Relaxed surfaces of CsNi12LiSb2O18 (P1)

Miller indices refer to the conventional cell with roughly a = 5.2 Å, b = 5.2 Å, c = 16.9 Å, alpha = 87.1°, beta = 87.1°, gamma = 120.0°. A slab's termination, or an adsorbate's site, needn't be the most stable one. Unless it was free, the lattice is the bulk crystal's, which may come from another functional.

A (001) slab (2 Cs, 2 Li, 24 Ni, 36 O and 4 Sb atoms, net moment 8 μB), relaxed in r2SCAN+U with the first 42 atoms held:
68
Lattice="5.2076 0 0 0.0164 9.0313 0 0 0 33.1647" pbc="T T F"
O 2.589 1.587 12.874
O 0.085 3.033 12.878
O 2.532 4.38 12.881
O 5.201 6.103 12.874
O 2.697 7.549 12.878
O 5.143 8.895 12.881
Ni 3.463 0 14.116
Li 0.868 1.509 14.126
Ni 3.482 2.999 14.115
Ni 0.867 4.516 14.116
Li 3.48 6.024 14.126
Ni 0.886 7.514 14.115
O 4.301 1.505 15.315
O 1.766 3.052 15.338
O 4.369 4.479 15.314
O 1.705 6.02 15.315
O 4.378 7.567 15.338
O 1.774 8.995 15.314
Ni 0.01 0.015 16.424
Ni 2.593 1.507 16.424
Ni 0.015 2.999 16.424
Ni 2.622 4.531 16.424
Ni 5.205 6.022 16.424
Ni 2.627 7.515 16.424
O 3.473 0.003 17.72
O 0.872 1.506 17.681
O 3.481 3.012 17.719
O 0.877 4.519 17.72
O 3.484 6.022 17.681
O 0.885 7.527 17.719
Ni 1.736 0.001 18.811
Ni 4.345 1.507 18.811
Ni 1.743 3.01 18.81
Ni 4.348 4.517 18.811
Ni 1.749 6.023 18.811
Ni 4.355 7.526 18.81
O 0.059 0.097 20.091
O 2.498 1.508 20.09
O 0.062 2.915 20.09
O 2.671 4.613 20.091
O 5.11 6.023 20.09
O 2.674 7.431 20.09
Cs 1.726 0 8.409
O 3.429 2.975 10.642
O 0.878 4.479 10.648
O 0.878 1.488 10.689
O 3.48 6.038 10.661
O 0.848 7.547 10.664
O 3.488 8.985 10.658
Sb 1.726 3.006 11.53
Ni 4.324 1.499 11.625
Ni 4.335 4.491 11.582
Ni 1.733 6.002 11.601
Sb 4.341 7.493 11.553
Ni 1.748 9.023 11.708
Ni 3.482 3.006 21.344
Ni 0.874 4.512 21.262
Ni 3.483 0.006 21.39
Sb 0.876 1.494 21.447
Sb 3.484 6.035 21.425
Ni 0.881 7.535 21.369
O 1.731 0.019 22.317
O 4.375 1.529 22.322
O 1.722 3.012 22.298
O 4.343 4.544 22.308
O 1.765 5.991 22.301
O 4.344 7.489 22.328
Cs 0.871 4.513 24.564

A (2-13) slab (5 Cs, 5 Li, 60 Ni, 90 O and 10 Sb atoms, net moment 21 μB), relaxed in r2SCAN+U with the first 69 atoms held:
170
Lattice="9.0156 0 0 -3.0015 18.1581 0 0 0 29.6408" pbc="T T F"
Ni 1.491 2.927 12.434
Ni 4.51 2.918 12.412
Ni 7.528 2.927 12.433
O 3.006 4.453 12.735
O 6.015 4.452 12.735
O 0.003 4.418 12.751
O -1.533 15.095 13.046
O 1.513 15.104 13.012
Ni 1.504 5.794 13.124
Ni 4.512 5.793 13.125
Ni 7.516 5.794 13.122
O 4.534 15.1 13.06
O 0.004 7.266 13.335
O 3.104 7.329 13.491
O 5.917 7.328 13.489
Ni -0.002 16.316 13.475
Sb 6.013 16.26 13.504
Ni 3.011 16.36 13.456
Sb 4.511 8.898 13.722
O -1.554 17.777 13.726
O 4.57 17.782 13.726
Ni 1.505 8.817 13.755
Ni 7.517 8.786 13.768
O 1.506 17.868 13.926
Li -0.002 1.131 14.107
Ni 2.999 1.125 14.117
Ni 6.022 1.125 14.12
O -0.003 10.032 14.218
O 3.028 10.021 14.196
O 6.001 10.017 14.185
O 4.51 2.566 14.406
O 1.541 2.57 14.479
O 7.479 2.571 14.478
Ni 0.003 3.913 14.823
Ni 3.021 3.922 14.844
Ni 6 3.922 14.845
Cs 3.003 13.148 14.785
O 1.507 5.447 15.146
O 7.515 5.448 15.146
O 4.511 5.413 15.162
O 6.021 16.099 15.423
Ni 0.004 6.788 15.536
Ni 3.009 6.789 15.533
Ni 6.013 6.789 15.535
O 0.027 16.095 15.471
O 2.976 16.09 15.457
O 4.512 8.261 15.747
O 1.41 8.323 15.9
O 7.612 8.324 15.902
Sb 1.506 17.255 15.915
Ni 4.506 17.311 15.887
Ni -1.496 17.355 15.867
O 3.065 0.619 16.137
O 5.956 0.614 16.137
Sb 0.004 9.893 16.133
Ni 3.01 9.781 16.179
Ni 6.013 9.812 16.166
O 0 0.705 16.337
Ni 1.515 2.12 16.531
Li 4.506 2.126 16.518
Ni 7.507 2.12 16.528
O -1.479 11.016 16.607
O 1.494 11.012 16.596
O 4.505 11.027 16.629
O 0.003 3.561 16.817
O 2.972 3.566 16.889
O 6.05 3.565 16.89
Ni 4.511 4.908 17.234
Cs -1.504 14.143 17.196
O -1.547 13.645 7.806
O 1.494 13.939 7.77
O 4.504 13.548 7.948
Ni -0.053 14.629 8.523
Ni 3.024 14.656 8.522
Sb 6 14.54 8.611
O -1.551 15.999 8.999
O 4.563 15.99 8.969
O 1.509 16.119 9.144
Ni -0.016 17.491 9.426
Ni 3.019 17.497 9.429
Li 6.014 17.518 9.386
O 4.505 0.68 9.676
O 1.548 0.686 9.764
O 7.466 0.684 9.76
Cs 3.371 11.373 9.894
Ni 0.001 2.014 10.079
Ni 3.019 2.031 10.106
Ni 5.997 2.031 10.107
O 4.51 3.449 10.418
O 7.516 3.449 10.419
O 1.502 3.45 10.42
O 6.016 14.127 10.498
O 0.039 14.193 10.502
O 2.96 14.191 10.502
Ni 3.015 4.817 10.748
Ni 6.005 4.819 10.748
Ni 0.001 4.798 10.766
Sb 0.004 7.946 10.951
Ni -1.51 15.405 11.021
Ni 4.515 15.374 11.034
O 1.509 6.227 11.112
O 7.51 6.228 11.111
O 4.511 6.259 11.085
Sb 1.498 15.335 11.068
Ni 3.013 7.629 11.428
Ni 6.01 7.643 11.421
O 0.062 16.815 11.382
O 2.954 16.808 11.375
O 6.009 16.881 11.546
Ni 1.502 0.177 11.726
Li 4.503 0.225 11.688
Ni 7.515 0.178 11.723
O 1.541 8.944 11.741
O 7.494 8.937 11.765
O 4.507 8.963 11.777
O 0.001 1.564 12.066
O 2.978 1.562 12.132
O 6.04 1.56 12.132
Cs -1.41 12.083 12.226
Ni 1.496 4.928 17.208
Ni 7.526 4.928 17.208
O 3.021 6.407 17.54
O 6.002 6.406 17.54
O 0.004 6.384 17.566
Ni 1.509 7.769 17.898
Ni 4.513 7.774 17.893
Ni 7.514 7.769 17.898
O 1.514 17.198 17.88
O -1.516 17.191 18.04
O 0.007 9.22 18.138
O 4.532 17.183 18.107
Ni 3.049 0.332 18.231
Ni 5.973 0.345 18.225
Sb 0.003 0.248 18.263
O 3.087 9.27 18.263
O 5.932 9.273 18.263
O 1.434 1.623 18.609
O 7.588 1.632 18.599
Ni -1.494 10.75 18.622
Ni 1.483 10.779 18.608
Sb 4.51 10.849 18.571
O 4.51 1.718 18.665
Ni 3.033 3.129 18.876
Ni 5.99 3.131 18.875
Li 0.002 3.26 18.865
O 3.021 11.931 19.131
O 5.991 11.946 19.122
O 1.565 4.535 19.237
O 4.511 4.504 19.24
O 7.458 4.536 19.238
O -0.016 11.997 19.157
Ni 0.003 5.837 19.544
Ni 3.008 5.891 19.548
Ni 6.017 5.895 19.549
O 1.514 7.308 19.892
O 4.514 7.305 19.904
O 7.512 7.309 19.89
Cs 3.135 14.738 20.149
Ni 0.009 8.649 20.217
Ni 2.993 8.673 20.233
Ni 6.036 8.689 20.242
O 4.504 10.027 20.482
O -1.372 10.047 20.624
O 1.388 10.067 20.647
Ni 3.016 11.512 21.137
Sb -0.016 11.639 21.056
Ni 5.955 11.656 21.133
O 4.447 12.572 21.705
O 1.489 12.537 21.758
O -1.487 12.484 21.864

A (11-1) slab (5 Cs, 5 Li, 60 Ni, 90 O and 10 Sb atoms, net moment 22 μB), relaxed in r2SCAN+U with the first 98 atoms held:
170
Lattice="9.0314 0 0 -4.4846 17.3407 0 0 0 31.9963" pbc="T T F"
Li -2.974 15.27 12.398
Ni 0.033 15.259 12.394
Ni 3.031 15.262 12.407
O 1.512 4.111 12.477
O 4.618 4.154 12.639
O 7.435 4.153 12.637
O 1.539 16.629 12.901
O 4.513 16.644 12.962
O -1.43 16.668 12.959
Ni 0.008 5.559 13.114
Ni 3.019 5.591 13.104
Sb 6.03 5.676 13.083
O 3.039 11.899 13.231
O -2.978 11.932 13.272
O -0.013 11.909 13.271
Ni 1.511 0.587 13.489
Ni 4.536 0.593 13.512
Ni 7.519 0.593 13.512
O -1.51 6.721 13.691
O 1.508 6.729 13.725
O 4.545 6.723 13.704
Sb -1.491 12.997 13.872
Ni 1.527 13.058 13.855
Ni 4.534 13.106 13.85
O 6.028 2.026 14.029
O 0.009 2.063 14.018
O 3.018 2.063 14.021
O -0.1 14.481 14.315
O -2.893 14.49 14.377
O 3.069 14.518 14.471
Ni 1.515 3.338 14.586
Ni 4.525 3.337 14.584
Ni 7.534 3.336 14.586
Cs 4.535 9.739 14.715
Ni -1.48 15.916 14.928
Li 1.546 15.924 14.918
Ni 4.553 15.913 14.914
O 6.033 4.765 14.997
O 0.107 4.808 15.159
O 2.924 4.807 15.157
O -2.972 17.283 15.422
O 0.002 17.298 15.483
O 3.091 17.322 15.48
Ni -1.491 6.245 15.624
Ni 4.528 6.213 15.634
Sb 1.519 6.33 15.603
O -1.472 12.553 15.751
O 1.542 12.586 15.793
O 4.508 12.563 15.792
Ni 0.025 1.247 16.033
Ni 3.008 1.247 16.032
Ni 6.032 1.241 16.01
O 0.034 7.377 16.224
O 3.01 7.375 16.211
O 6.028 7.383 16.245
Ni -2.984 13.712 16.375
Sb 3.03 13.651 16.392
Ni 0.023 13.76 16.37
O 1.517 2.68 16.549
O 4.53 2.717 16.539
O 7.538 2.717 16.542
O 4.42 15.135 16.836
O 1.627 15.144 16.898
O -1.442 15.173 16.991
Ni 0.014 3.992 17.104
Ni 3.023 3.99 17.106
Ni 6.036 3.992 17.106
Cs 0.025 10.393 17.235
Li -2.965 16.578 17.439
Ni 0.042 16.567 17.434
Ni 3.041 16.57 17.448
O 1.522 5.42 17.517
O 4.627 5.462 17.679
O 7.445 5.461 17.677
O 6.033 0.597 17.942
O -0.024 0.611 18.003
O 3.064 0.636 18
Ni 3.029 6.899 18.144
Sb 6.039 6.984 18.123
Ni 0.017 6.867 18.154
O -2.969 13.24 18.313
O -0.003 13.217 18.312
O 3.048 13.207 18.271
Ni 1.521 1.895 18.53
Ni 4.545 1.901 18.553
Ni 7.529 1.901 18.553
O -1.501 8.029 18.732
O 4.554 8.031 18.744
O 1.517 8.037 18.766
Sb -1.481 14.305 18.913
Ni 1.536 14.366 18.895
Ni 4.544 14.414 18.891
O 6.037 3.334 19.07
O 0.019 3.371 19.059
O 3.028 3.371 19.062
O -2.884 15.798 19.418
O -0.091 15.789 19.356
O 3.079 15.827 19.511
O 3.014 11.524 7.814
O -0.011 11.108 7.931
O 6.01 11.194 7.923
Cs 4.169 9.067 8.473
Ni 1.487 12.078 8.703
Ni 4.521 12.222 8.715
Sb -1.491 11.914 8.79
O -0.161 13.371 9.343
O -2.893 13.416 9.405
O 3.054 13.462 9.565
Ni -1.486 14.769 10.022
Li 1.565 14.828 9.987
Ni 4.55 14.793 10.036
O -2.982 16.071 10.463
O -0.007 16.081 10.532
O 3.095 16.12 10.54
O -1.499 11.28 10.616
O 1.533 11.369 10.607
O 4.479 11.351 10.579
Ni 6.025 0.006 11.031
Ni 0.023 0.027 11.069
Ni 3.002 0.014 11.062
Ni -3.003 12.442 11.31
Sb 3.016 12.401 11.318
Ni 0.005 12.509 11.288
O 1.513 1.405 11.579
O 4.513 1.436 11.581
O 7.541 1.442 11.588
O 1.598 13.837 11.909
O 4.441 13.835 11.858
O -1.467 13.856 11.974
Ni 0.028 2.702 12.094
Ni 2.997 2.701 12.095
Ni 6.026 2.665 12.096
Cs -0.034 9.26 12.259
Ni 1.523 4.639 19.596
Ni 4.532 4.632 19.598
Ni 7.542 4.634 19.601
Cs 4.567 10.843 19.801
Ni -1.459 17.219 19.893
Li 1.634 17.154 19.897
Ni 4.508 17.175 19.901
O 6.035 6.047 20.005
O 0.098 6.075 20.136
O 2.946 6.078 20.136
O 1.506 1.192 20.439
O 4.47 1.246 20.477
O 7.59 1.257 20.476
Ni 4.541 7.449 20.721
Ni -1.501 7.514 20.712
Sb 1.517 7.595 20.681
Ni 0.017 2.518 20.963
Ni 3.017 2.516 20.964
Ni 6.03 2.458 20.954
O 0.038 8.561 21.417
O 3.018 8.562 21.396
O 6.016 8.616 21.422
O 1.519 3.882 21.506
O 4.527 3.894 21.498
O 7.546 3.899 21.499
Ni -0.004 5.19 22.016
Ni 3.042 5.181 22.018
Ni 6.038 5.162 22.012
O 1.527 6.479 22.44
O -1.604 6.511 22.588
O 4.639 6.496 22.604
Ni 0.004 7.884 23.323
Ni 3.031 7.878 23.32
Sb 6.035 8.02 23.265
O 4.536 8.726 24.141
O 1.519 8.39 24.241
O -1.504 8.708 24.164

A (-122) slab (5 Cs, 5 Li, 60 Ni, 90 O and 10 Sb atoms, net moment 22 μB), relaxed in r2SCAN+U with the first 95 atoms held:
170
Lattice="9.0298 0 0 1.5392 17.3398 0 0 0 31.9967" pbc="T T F"
O 5.995 3.48 12.485
O 2.93 3.501 12.583
O 9.168 3.513 12.639
O 3.04 15.931 12.937
O 6.048 15.932 12.939
O 9.061 15.969 12.929
Ni 4.537 4.934 13.09
Ni 7.541 4.889 13.109
Sb 1.529 4.996 13.081
O 4.536 11.266 13.232
O 1.52 11.274 13.265
O 7.574 11.27 13.254
Ni 6.031 0.061 13.446
Ni 9.014 0.062 13.446
Ni 3.008 0.067 13.468
O 3.009 6.065 13.694
O 6.047 6.095 13.723
O 9.073 6.081 13.668
Ni 3.039 12.436 13.845
Sb 9.059 12.319 13.875
Ni 6.049 12.402 13.852
O 1.465 1.327 13.999
O 4.553 1.35 13.996
O 7.527 1.367 14.056
O 1.44 13.84 14.321
O 7.652 13.841 14.319
O 4.548 13.883 14.481
Li 3.014 2.723 14.553
Ni 6.031 2.732 14.55
Ni 9.035 2.737 14.567
Cs 3.039 8.907 14.752
Ni 3.044 15.312 14.894
Ni 6.053 15.31 14.893
Ni 9.065 15.31 14.892
O 1.485 4.134 15.006
O 7.45 4.155 15.103
O 4.658 4.167 15.16
O 4.551 16.622 15.45
O 1.539 16.586 15.46
O 7.56 16.584 15.457
Ni 3.032 5.543 15.629
Ni 9.057 5.588 15.611
Sb 6.049 5.65 15.602
O 3.064 11.924 15.775
O 6.04 11.928 15.786
O 9.056 11.919 15.753
Ni 1.522 0.715 15.967
Ni 4.504 0.715 15.966
Ni 7.528 0.721 15.989
O 1.537 6.749 16.244
O 4.563 6.734 16.189
O 7.529 6.719 16.215
Sb 4.549 12.972 16.395
Ni 1.54 13.056 16.373
Ni 7.559 13.089 16.366
O 5.985 1.98 16.52
O 9.073 2.004 16.517
O 3.017 2.021 16.577
O 3.143 14.494 16.84
O 5.96 14.494 16.842
O 9.068 14.536 17.002
Ni 1.521 3.386 17.071
Ni 4.525 3.391 17.088
Li 7.534 3.377 17.074
Cs 7.559 9.56 17.273
Ni 1.543 15.964 17.413
Ni 4.555 15.964 17.413
Ni 7.564 15.966 17.415
O 6.005 4.788 17.527
O 2.94 4.809 17.624
O 9.178 4.82 17.681
O 3.051 17.238 17.978
O 6.059 17.24 17.981
O 9.071 17.276 17.971
Ni 4.547 6.241 18.132
Sb 1.539 6.304 18.123
Ni 7.552 6.197 18.15
O 1.531 12.582 18.306
O 4.546 12.573 18.273
O 7.585 12.578 18.296
Ni 3.018 1.375 18.51
Ni 6.042 1.369 18.488
Ni 9.024 1.369 18.487
O 3.019 7.373 18.736
O 9.083 7.388 18.71
O 6.058 7.402 18.765
Sb 9.069 13.626 18.916
Ni 3.049 13.743 18.887
Ni 6.06 13.71 18.894
O 1.475 2.634 19.041
O 4.563 2.657 19.037
O 7.537 2.674 19.098
O 1.45 15.148 19.362
O 7.663 15.148 19.361
O 4.559 15.19 19.523
O 1.518 10.598 7.832
O 4.541 10.911 7.756
O 7.557 10.575 7.857
Sb 9.056 11.284 8.732
Ni 3.027 11.42 8.673
Ni 6.052 11.423 8.676
O 1.421 12.793 9.41
O 7.663 12.807 9.394
O 4.551 12.824 9.558
Ni 3.022 14.113 9.981
Ni 6.068 14.121 9.98
Ni 9.062 14.141 9.986
O 1.542 15.406 10.499
O 4.546 15.421 10.492
O 7.553 15.408 10.5
O 3.06 10.742 10.579
O 6.04 10.741 10.601
O 9.038 10.687 10.575
Ni 3.05 16.785 11.034
Ni 6.05 16.788 11.036
Ni 9.067 16.844 11.044
Sb 4.539 11.708 11.317
Ni 1.522 11.79 11.285
Ni 7.563 11.853 11.276
O 5.969 0.709 11.524
O 9.087 0.715 11.521
O 3.021 0.77 11.56
O 3.121 13.229 11.861
O 5.969 13.225 11.863
O 9.057 13.256 11.993
Ni 1.504 2.083 12.105
Ni 4.563 2.135 12.1
Li 7.434 2.137 12.097
Cs 7.583 8.458 12.184
Ni 1.535 14.667 12.397
Ni 4.546 14.664 12.402
Ni 7.555 14.672 12.4
Li 3.025 3.953 19.581
Ni 6.044 3.99 19.577
Ni 9.045 4.003 19.597
Cs 3.019 10.028 19.732
Ni 3.072 16.597 19.904
Ni 6.043 16.591 19.901
Ni 9.073 16.63 19.901
O 1.507 5.435 20.02
O 4.648 5.446 20.126
O 7.48 5.44 20.093
O 6.02 0.513 20.409
O 9.047 0.519 20.415
O 3.018 0.55 20.417
Ni 3.053 6.772 20.694
Ni 9.077 6.837 20.687
Sb 6.069 6.876 20.672
Ni 1.529 1.931 20.941
Ni 4.508 1.92 20.935
Ni 7.537 1.936 20.971
O 4.589 7.936 21.371
O 7.534 7.898 21.437
O 1.573 7.999 21.382
O 3.029 3.211 21.532
O 5.984 3.162 21.46
O 9.083 3.199 21.467
Li 7.504 4.435 21.97
Ni 1.541 4.515 21.965
Ni 4.528 4.503 21.967
O 6.008 5.828 22.435
O 2.965 5.867 22.587
O 9.263 5.898 22.657
Sb 1.55 7.363 23.206
Ni 7.595 7.034 23.292
Ni 4.56 7.202 23.273
Cs 7.197 10.203 23.488
O 9.06 8.141 24.048
O 3.044 8.097 24.095
O 6.086 7.726 24.187

A (2-13) slab (5 Cs, 5 Li, 60 Ni, 90 O and 10 Sb atoms, net moment 21.1 μB), relaxed in r2SCAN+U with the first 72 atoms held:
170
Lattice="9.0156 0 0 -3.0015 18.1581 0 0 0 29.6191" pbc="T T F"
Ni 1.491 2.927 12.434
Ni 4.51 2.918 12.412
Ni 7.528 2.927 12.433
Cs -1.505 12.153 12.374
O 3.006 4.453 12.735
O 6.015 4.452 12.735
O 0.003 4.418 12.751
O -1.533 15.095 13.046
O 1.513 15.104 13.012
Ni 1.504 5.794 13.124
Ni 4.512 5.793 13.125
Ni 7.516 5.794 13.122
O 4.534 15.1 13.06
O 0.004 7.266 13.335
O 3.104 7.329 13.491
O 5.917 7.328 13.489
Ni -0.002 16.316 13.475
Sb 6.013 16.26 13.504
Ni 3.011 16.36 13.456
Sb 4.511 8.898 13.722
O -1.554 17.777 13.726
O 4.57 17.782 13.726
Ni 1.505 8.817 13.755
Ni 7.517 8.786 13.768
O 1.506 17.868 13.926
Li -0.002 1.131 14.107
Ni 2.999 1.125 14.117
Ni 6.022 1.125 14.12
O -0.003 10.032 14.218
O 3.028 10.021 14.196
O 6.001 10.017 14.185
O 4.51 2.566 14.406
O 1.541 2.57 14.479
O 7.479 2.571 14.478
Ni 0.003 3.913 14.823
Ni 3.021 3.922 14.844
Ni 6 3.922 14.845
Cs 3.003 13.148 14.785
O 1.507 5.447 15.146
O 7.515 5.448 15.146
O 4.511 5.413 15.162
O 6.021 16.099 15.423
Ni 0.004 6.788 15.536
Ni 3.009 6.789 15.533
Ni 6.013 6.789 15.535
O 0.027 16.095 15.471
O 2.976 16.09 15.457
O 4.512 8.261 15.747
O 1.41 8.323 15.9
O 7.612 8.324 15.902
Sb 1.506 17.255 15.915
Ni 4.506 17.311 15.887
Ni -1.496 17.355 15.867
O 3.065 0.619 16.137
O 5.956 0.614 16.137
Sb 0.004 9.893 16.133
Ni 3.01 9.781 16.179
Ni 6.013 9.812 16.166
O 0 0.705 16.337
Ni 1.515 2.12 16.531
Li 4.506 2.126 16.518
Ni 7.507 2.12 16.528
O -1.479 11.016 16.607
O 1.494 11.012 16.596
O 4.505 11.027 16.629
O 0.003 3.561 16.817
O 2.972 3.566 16.889
O 6.05 3.565 16.89
Ni 4.511 4.908 17.234
Cs -1.504 14.143 17.196
Ni 1.493 4.917 17.256
Ni 7.529 4.917 17.255
O 4.56 13.665 7.779
O 1.524 13.909 7.793
O -1.472 13.59 7.888
Cs 0.421 11.067 8.48
Ni 3.069 14.627 8.527
Ni -0.007 14.675 8.526
Sb 6.036 14.537 8.603
O -1.544 16 8.955
O 4.558 15.989 8.995
O 1.495 16.119 9.135
O 0.018 8.29 9.291
Ni 0 17.505 9.431
Ni 3.031 17.487 9.428
Li 6.009 17.523 9.393
O 4.516 0.685 9.675
O 1.553 0.69 9.764
O 7.472 0.69 9.761
Ni 0.004 2.016 10.076
Ni 3.024 2.034 10.107
Ni 6 2.031 10.107
O 1.514 3.467 10.419
O 4.511 3.46 10.419
O 7.508 3.469 10.419
O 6.037 14.147 10.488
O 0.038 14.19 10.494
O 2.968 14.197 10.481
Ni 0.004 4.793 10.749
Ni 3.021 4.825 10.746
Ni 6 4.824 10.745
Ni -1.499 15.414 11.016
Ni 4.517 15.361 11.03
O 1.441 6.281 11.117
O 4.513 6.256 11.085
O 7.584 6.291 11.117
Sb 0.007 7.873 11.084
Sb 1.512 15.32 11.066
Ni 3.015 7.669 11.403
Ni 6.01 7.67 11.401
O 0.064 16.807 11.375
O 2.951 16.813 11.376
O 6.017 16.881 11.543
Ni 1.505 0.176 11.731
Li 4.511 0.214 11.695
Ni 7.517 0.174 11.726
O 1.519 8.923 11.765
O 4.517 8.947 11.794
O 7.508 8.934 11.772
O 0.002 1.57 12.057
O 2.981 1.566 12.127
O 6.041 1.566 12.129
O 0.004 6.399 17.585
O 3.022 6.431 17.558
O 6.003 6.43 17.559
Ni 1.506 7.751 17.895
Ni 4.513 7.767 17.893
Ni 7.519 7.751 17.894
O -1.468 17.15 17.933
O 1.512 17.17 17.877
O 4.472 17.153 17.965
Ni 3.036 0.319 18.207
Ni 5.977 0.353 18.196
O 0.008 9.244 18.16
O 3.106 9.301 18.319
O 5.923 9.3 18.312
Sb 0.007 0.168 18.384
O 1.538 1.677 18.536
O 7.488 1.684 18.534
Ni -1.473 10.749 18.615
Ni 1.488 10.762 18.604
Sb 4.521 10.84 18.56
O 4.51 1.71 18.662
Li 0.002 3.147 18.83
Ni 3.022 3.073 18.862
Ni 6 3.078 18.863
Cs 2.91 14.91 19.016
O 4.511 4.517 19.245
O 3.042 11.923 19.175
O 5.992 11.937 19.171
O 0.007 11.988 19.239
O 1.557 4.536 19.262
O 7.466 4.537 19.263
Ni 0.004 5.783 19.554
Ni 3.012 5.849 19.551
Ni 6.012 5.85 19.552
O 1.526 7.302 19.897
O 4.514 7.336 19.93
O 7.503 7.299 19.895
Ni 0.005 8.584 20.204
Ni 2.997 8.623 20.254
Ni 6.034 8.623 20.253
O -1.377 10.002 20.641
O 4.523 10.135 20.588
O 1.381 10.001 20.663
Ni 2.948 11.359 21.083
Ni 6.11 11.372 21.076
Sb 0.019 11.563 21.119
O -1.514 12.325 21.944
O 1.562 12.378 21.884

A (-122) slab (5 Cs, 5 Li, 60 Ni, 90 O and 10 Sb atoms, net moment 21.2 μB), relaxed in r2SCAN+U with the first 80 atoms held:
170
Lattice="9.0298 0 0 1.5392 17.3398 0 0 0 30.7587" pbc="T T F"
O 5.995 3.48 12.485
O 2.93 3.501 12.583
O 9.168 3.513 12.639
O 3.04 15.931 12.937
O 6.048 15.932 12.939
O 9.061 15.969 12.929
Ni 4.537 4.934 13.09
Ni 7.541 4.889 13.109
Sb 1.529 4.996 13.081
O 4.536 11.266 13.232
O 1.52 11.274 13.265
O 7.574 11.27 13.254
Ni 6.031 0.061 13.446
Ni 9.014 0.062 13.446
Ni 3.008 0.067 13.468
O 3.009 6.065 13.694
O 6.047 6.095 13.723
O 9.073 6.081 13.668
Ni 3.039 12.436 13.845
Sb 9.059 12.319 13.875
Ni 6.049 12.402 13.852
O 1.465 1.327 13.999
O 4.553 1.35 13.996
O 7.527 1.367 14.056
O 1.44 13.84 14.321
O 7.652 13.841 14.319
O 4.548 13.883 14.481
Li 3.014 2.723 14.553
Ni 6.031 2.732 14.55
Ni 9.035 2.737 14.567
Cs 3.039 8.907 14.752
Ni 3.044 15.312 14.894
Ni 6.053 15.31 14.893
Ni 9.065 15.31 14.892
O 1.485 4.134 15.006
O 7.45 4.155 15.103
O 4.658 4.167 15.16
O 4.551 16.622 15.45
O 1.539 16.586 15.46
O 7.56 16.584 15.457
Ni 3.032 5.543 15.629
Ni 9.057 5.588 15.611
Sb 6.049 5.65 15.602
O 3.064 11.924 15.775
O 6.04 11.928 15.786
O 9.056 11.919 15.753
Ni 1.522 0.715 15.967
Ni 4.504 0.715 15.966
Ni 7.528 0.721 15.989
O 1.537 6.749 16.244
O 4.563 6.734 16.189
O 7.529 6.719 16.215
Sb 4.549 12.972 16.395
Ni 1.54 13.056 16.373
Ni 7.559 13.089 16.366
O 5.985 1.98 16.52
O 9.073 2.004 16.517
O 3.017 2.021 16.577
O 3.143 14.494 16.84
O 5.96 14.494 16.842
O 9.068 14.536 17.002
Ni 1.521 3.386 17.071
Ni 4.525 3.391 17.088
Li 7.534 3.377 17.074
Cs 7.559 9.56 17.273
Ni 1.543 15.964 17.413
Ni 4.555 15.964 17.413
Ni 7.564 15.966 17.415
O 6.005 4.788 17.527
O 2.94 4.809 17.624
O 9.178 4.82 17.681
O 3.051 17.238 17.978
O 6.059 17.24 17.981
O 9.071 17.276 17.971
Ni 4.547 6.241 18.132
Sb 1.539 6.304 18.123
Ni 7.552 6.197 18.15
O 1.531 12.582 18.306
O 4.546 12.573 18.273
O 7.585 12.578 18.296
O 4.509 10.519 7.935
O 7.574 10.486 7.867
O 1.537 10.417 7.966
Ni 6.023 11.282 8.689
Ni 3.047 11.395 8.698
Sb 9.054 11.216 8.769
Cs 3.325 8.083 9.169
O 1.416 12.725 9.365
O 7.673 12.734 9.389
O 4.539 12.768 9.54
O 7.529 3.109 10.014
Ni 3.027 14.075 9.973
Ni 6.07 14.061 9.963
Ni 9.062 14.075 9.985
O 4.538 3.013 10.142
O 7.551 15.347 10.487
O 1.541 15.356 10.485
O 4.551 15.376 10.482
Sb 6.046 4.181 10.634
O 9.042 10.629 10.608
O 3.063 10.694 10.618
O 6.021 10.684 10.628
Ni 3.145 4.229 10.693
Ni 8.917 4.245 10.696
O 4.61 5.487 10.993
Ni 3.046 16.719 11.022
Ni 6.054 16.722 11.018
Ni 9.064 16.752 11.022
O 1.522 5.242 11.082
O 7.462 5.467 11.127
Sb 4.543 11.702 11.331
Ni 1.518 11.763 11.304
Ni 7.56 11.802 11.293
O 5.988 0.627 11.51
O 0.066 0.676 11.503
O 2.982 0.714 11.548
Li 7.536 1.891 11.773
O 3.119 13.207 11.838
O 5.966 13.204 11.841
Ni 4.537 1.996 11.985
O 9.062 13.238 11.971
Ni 1.495 1.99 12.113
Cs 7.514 8.361 12.247
Ni 4.548 14.648 12.418
Ni 1.532 14.651 12.413
Ni 7.557 14.654 12.413
Ni 3.016 1.309 18.491
Ni 6.037 1.303 18.471
Ni 9.032 1.308 18.476
O 2.998 7.363 18.784
O 9.107 7.384 18.755
Ni 6.072 13.829 18.822
Ni 3.033 13.86 18.816
O 6.056 7.314 18.883
O 1.486 2.628 18.999
O 4.557 2.636 18.973
O 7.537 2.641 19.02
Sb 9.062 13.44 19.285
O 1.578 15.23 19.337
O 4.555 15.172 19.348
O 7.538 15.209 19.328
Li 3.132 3.936 19.49
Ni 6.055 3.981 19.525
Ni 9.002 3.969 19.55
Cs 3.225 10.162 19.765
Ni 3.063 16.542 19.886
Ni 6.054 16.53 19.882
Ni 9.075 16.546 19.864
O 1.489 5.399 20.042
O 4.562 5.409 20.123
O 7.56 5.396 20.088
O 3.015 0.532 20.421
O 6.04 0.488 20.395
O 9.04 0.531 20.42
Ni 3.056 6.797 20.699
Ni 9.029 6.897 20.674
Sb 6.043 6.896 20.834
Ni 4.532 1.846 20.874
Ni 1.522 1.854 20.89
Ni 7.534 1.862 20.902
O 4.477 7.933 21.256
O 7.591 7.919 21.298
O 6.007 3.073 21.374
O 9.1 3.22 21.469
O 3.085 3.218 21.567
O 1.527 7.364 21.592
Ni 1.593 4.356 21.696
Ni 4.659 4.435 21.901
Li 7.356 4.398 21.902
O 5.995 5.683 22.375
